Relaxed structures: R-3m Bi(0001) on Pm-3m NbRh3(100)

5 cells of Bi(0001) on 6 of NbRh3(100), with [10-10] along [010]; the film is strained by +2.4% and −1.5% in the plane and −0.4% along its normal. The learned potential PET-MAD placed the film on the substrate, for up to three pairs of terminations. DFT then relaxed up to 6 Å on each side of the interface, with the rest of the substrate held and the rest of the film rigid, and the same atoms of each slab alone.

The interface (Bi30Nb18Rh54), relaxed in r2SCAN+rVV10:
102
Lattice="-7.7194 0 0 -3.8597 -11.579 0 0 0 34.56" pbc="T T F"
Rh -9.649 -9.649 6.568
Rh -5.789 -9.649 6.568
Nb -7.717 -7.72 6.614
Nb -3.857 -7.72 6.614
Rh -5.789 -5.79 6.568
Rh -1.93 -5.79 6.568
Nb -7.717 -3.861 6.614
Nb -3.857 -3.861 6.614
Rh -5.789 -1.93 6.568
Rh -1.93 -1.93 6.568
Nb -7.717 -0.001 6.614
Nb -3.857 -0.001 6.614
Rh -7.72 -9.651 8.426
Rh -3.86 -9.651 8.426
Rh -9.651 -7.719 8.427
Rh -5.791 -7.719 8.427
Rh -7.72 -5.791 8.426
Rh -3.86 -5.791 8.426
Rh -5.791 -3.86 8.427
Rh -1.932 -3.86 8.427
Rh -7.72 -1.931 8.426
Rh -3.86 -1.931 8.426
Rh -5.791 0 8.427
Rh -1.932 0 8.427
Rh -9.649 -9.649 10.376
Rh -5.789 -9.649 10.376
Nb -7.72 -7.719 10.414
Nb -3.86 -7.719 10.414
Rh -5.789 -5.79 10.376
Rh -1.929 -5.79 10.376
Nb -7.72 -3.859 10.414
Nb -3.86 -3.859 10.414
Rh -5.789 -1.93 10.376
Rh -1.929 -1.93 10.376
Nb -3.86 0.001 10.414
Nb -0.001 0.001 10.414
Rh -9.651 -11.562 12.275
Rh -5.792 -11.562 12.274
Rh -7.72 -9.629 12.293
Rh -3.859 -9.635 12.296
Rh -9.651 -7.718 12.303
Rh -5.788 -7.722 12.303
Rh -7.718 -5.81 12.293
Rh -3.861 -5.806 12.295
Rh -5.789 -3.876 12.275
Rh -1.928 -3.879 12.274
Rh -7.721 -1.928 12.271
Rh -3.859 -1.932 12.27
Rh -5.789 -1.927 14.145
Rh -1.928 -1.933 14.144
Rh -9.635 -9.622 14.248
Rh -5.807 -9.621 14.247
Rh -9.637 -5.817 14.248
Rh -5.805 -5.818 14.246
Nb -7.722 -11.561 14.268
Nb -3.86 -11.56 14.26
Nb -3.861 -7.721 14.343
Nb -7.724 -3.88 14.268
Nb -3.858 -3.879 14.259
Nb -7.722 -7.719 14.365
Rh -5.789 -3.818 16
Rh -1.936 -3.821 16.015
Rh -7.721 -1.923 16.018
Rh -3.862 -1.939 16.016
Rh -5.793 -0.041 16.011
Rh -1.927 -0.041 16.008
Rh -3.862 -9.678 16.145
Rh -3.861 -5.763 16.143
Rh -7.716 -9.686 16.218
Rh -9.663 -7.723 16.214
Rh -5.78 -7.718 16.209
Rh -7.724 -5.755 16.22
Bi -5.796 -1.94 18.015
Bi -1.939 -1.921 18.016
Bi -9.658 -10.184 18.214
Bi -5.781 -10.18 18.208
Bi -5.77 -5.256 18.196
Bi -1.93 -5.253 18.226
Bi -7.715 -7.717 18.38
Bi -3.86 -7.72 18.41
Bi -7.769 -3.198 20.204
Bi -3.912 -0.677 20.208
Bi -2.669 -3.013 22.175
Bi -6.533 -0.817 22.169
Bi -6.526 -10.022 22.255
Bi -2.652 -7.706 22.262
Bi -6.532 -5.387 22.261
Bi -9.134 -10.021 23.857
Bi -5.274 -7.705 23.857
Bi -9.134 -5.39 23.857
Bi -5.274 -3.074 23.857
Bi -1.415 -0.758 23.857
Bi -4.045 -10.004 26.394
Bi -7.905 -7.689 26.394
Bi -4.045 -5.373 26.394
Bi -7.905 -3.057 26.394
Bi -4.045 -0.741 26.394
Bi -6.65 -10.008 27.984
Bi -2.79 -7.692 27.984
Bi -6.65 -5.376 27.984
Bi -2.79 -3.06 27.984
Bi -6.65 -0.745 27.984

The strained slab of R-3m Bi(0001) alone (Bi30), relaxed in r2SCAN+rVV10:
30
Lattice="-7.7194 0 0 -3.8597 -11.579 0 0 0 23.04" pbc="T T F"
Bi -9.033 -10.044 6.63
Bi -5.172 -7.728 6.63
Bi -9.032 -5.413 6.63
Bi -5.173 -3.096 6.63
Bi -1.312 -0.782 6.63
Bi -3.92 -10.045 8.241
Bi -7.778 -7.729 8.24
Bi -3.92 -5.412 8.24
Bi -7.779 -3.098 8.241
Bi -3.919 -0.781 8.24
Bi -6.555 -10.038 10.708
Bi -2.695 -7.722 10.708
Bi -6.555 -5.406 10.708
Bi -2.696 -3.09 10.708
Bi -6.555 -0.775 10.708
Bi -9.163 -10.041 12.301
Bi -5.303 -7.725 12.301
Bi -9.163 -5.409 12.301
Bi -5.303 -3.093 12.301
Bi -1.443 -0.777 12.301
Bi -4.074 -10.024 14.838
Bi -7.933 -7.708 14.838
Bi -4.074 -5.392 14.838
Bi -7.933 -3.076 14.838
Bi -4.074 -0.761 14.838
Bi -6.678 -10.027 16.429
Bi -2.819 -7.711 16.429
Bi -6.678 -5.396 16.429
Bi -2.819 -3.08 16.429
Bi -6.678 -0.764 16.429

The interface (Bi30Nb18Rh54), relaxed in r2SCAN+rVV10:
102
Lattice="-7.7194 0 0 -3.8597 -11.579 0 0 0 35.84" pbc="T T F"
Rh -7.718 -9.649 7.076
Rh -3.858 -9.649 7.076
Rh -9.647 -7.722 7.077
Rh -5.787 -7.722 7.077
Rh -7.718 -5.79 7.076
Rh -3.858 -5.79 7.076
Rh -5.787 -3.862 7.077
Rh -1.927 -3.862 7.077
Rh -7.718 -1.93 7.076
Rh -3.858 -1.93 7.076
Rh -5.787 -0.003 7.077
Rh -1.927 -0.003 7.077
Nb -7.719 -7.72 8.833
Nb -3.859 -7.72 8.833
Nb -7.719 -3.86 8.833
Nb -3.859 -3.86 8.833
Nb -3.859 0 8.833
Nb 0 0 8.833
Rh -9.649 -9.65 8.874
Rh -5.79 -9.65 8.874
Rh -5.79 -5.791 8.874
Rh -1.93 -5.791 8.874
Rh -5.79 -1.931 8.874
Rh -1.93 -1.931 8.874
Rh -7.719 -9.65 10.809
Rh -3.859 -9.65 10.809
Rh -9.65 -7.72 10.81
Rh -5.79 -7.72 10.81
Rh -7.719 -5.79 10.809
Rh -3.859 -5.79 10.809
Rh -5.791 -3.86 10.81
Rh -1.931 -3.86 10.81
Rh -7.719 -1.931 10.809
Rh -3.859 -1.931 10.809
Rh -5.79 -0.001 10.81
Rh -1.931 -0.001 10.81
Rh -9.652 -9.658 12.736
Rh -5.784 -9.652 12.738
Nb -7.709 -7.722 12.672
Nb -3.868 -7.724 12.671
Rh -9.642 -5.785 12.718
Rh -5.79 -5.789 12.726
Nb -7.717 -3.852 12.676
Nb -3.855 -3.858 12.677
Rh -5.785 -1.936 12.745
Rh -1.922 -1.921 12.74
Nb -7.714 -0.006 12.687
Nb -3.859 -0.003 12.674
Rh -5.774 -11.57 14.711
Rh -7.71 -9.635 14.683
Rh -3.871 -9.632 14.733
Rh -9.657 -7.723 14.654
Rh -5.783 -7.716 14.715
Rh -7.696 -5.791 14.678
Rh -3.87 -5.791 14.654
Rh -5.786 -3.878 14.72
Rh -1.901 -3.849 14.68
Rh -7.705 -1.958 14.741
Rh -3.857 -1.946 14.695
Rh -5.789 -0.005 14.704
Nb -3.836 -0.002 16.422
Nb -0.002 -0.002 16.417
Nb -7.803 -7.702 16.45
Nb -3.812 -7.651 16.452
Rh -1.957 -5.761 16.518
Nb -7.7 -3.945 16.501
Nb -3.822 -3.877 16.452
Rh -9.629 -9.652 16.616
Rh -5.818 -9.625 16.707
Rh -5.772 -5.815 16.697
Rh -1.923 -1.953 16.662
Rh -5.772 -1.949 16.665
Bi -3.694 -9.631 18.704
Bi -7.716 -1.923 18.725
Bi -3.777 -1.748 18.778
Bi -8.043 -10.092 18.881
Bi -6.113 -7.638 18.89
Bi -8.937 -6.199 18.974
Bi -4.695 -4.792 19.104
Bi -7.266 -4.291 20.691
Bi -10.534 -11.543 20.92
Bi -3.379 -6.972 20.931
Bi -5.94 -11.509 22.988
Bi -6.026 -6.83 23.015
Bi -2.175 -4.646 22.969
Bi -9.847 -9.201 23.054
Bi -6.003 -2.244 23.074
Bi -8.605 -11.505 24.643
Bi -4.745 -9.189 24.643
Bi -8.605 -6.874 24.643
Bi -4.745 -4.558 24.643
Bi -0.886 -2.242 24.643
Bi -11.236 -11.488 27.18
Bi -7.376 -9.173 27.18
Bi -3.516 -6.857 27.18
Bi -7.376 -4.541 27.18
Bi -3.516 -2.225 27.18
Bi -6.121 -11.492 28.77
Bi -9.98 -9.176 28.77
Bi -6.121 -6.86 28.77
Bi -2.261 -4.544 28.77
Bi -6.121 -2.228 28.77
